Relaxed crystal structures

TiFe3Si2 (P-3m1), relaxed in r2SCAN:
{"group": "P-3m1", "cell": {"a": 3.939, "c": 4.86}, "sites": [["Ti", "1a", 0, 0, 0], ["Fe", "1b", 0, 0, 0.5], ["Fe", "2d", "1/3", "2/3", 0.823], ["Si", "2d", "1/3", "2/3", 0.3289]]}

Fe2TiSi (Cm), relaxed in r2SCAN:
{"group": "Cm", "cell": {"a": 8.186, "b": 4.744, "c": 7.775, "beta": 90.21}, "sites": [["Fe", "2a", 0.3333, 0, 0.064], ["Ti", "2a", 0.3337, 0, 0.4351], ["Ti", "2a", 0.6679, 0, 0.5681], ["Ti", "2a", 0.6668, 0, 0.9416], ["Si", "2a", 0.0092, 0, 0.0001], ["Si", "2a", 0.0056, 0, 0.5048], ["Si", "2a", 0.8231, 0, 0.253], ["Fe", "4b", 0.0792, 0.2528, 0.2502], ["Fe", "2a", 0.1763, 0, 0.7537], ["Fe", "4b", 0.9192, 0.2557, 0.7536]]}

Fe2TiSi (F-43m), relaxed in r2SCAN:
{"group": "F-43m", "cell": {"a": 5.876}, "sites": [["Si", "4a", 0, 0, 0], ["Fe", "4b", 0.5, 0.5, 0.5], ["Fe", "4c", 0.25, 0.25, 0.25], ["Ti", "4d", 0.75, 0.75, 0.75]]}
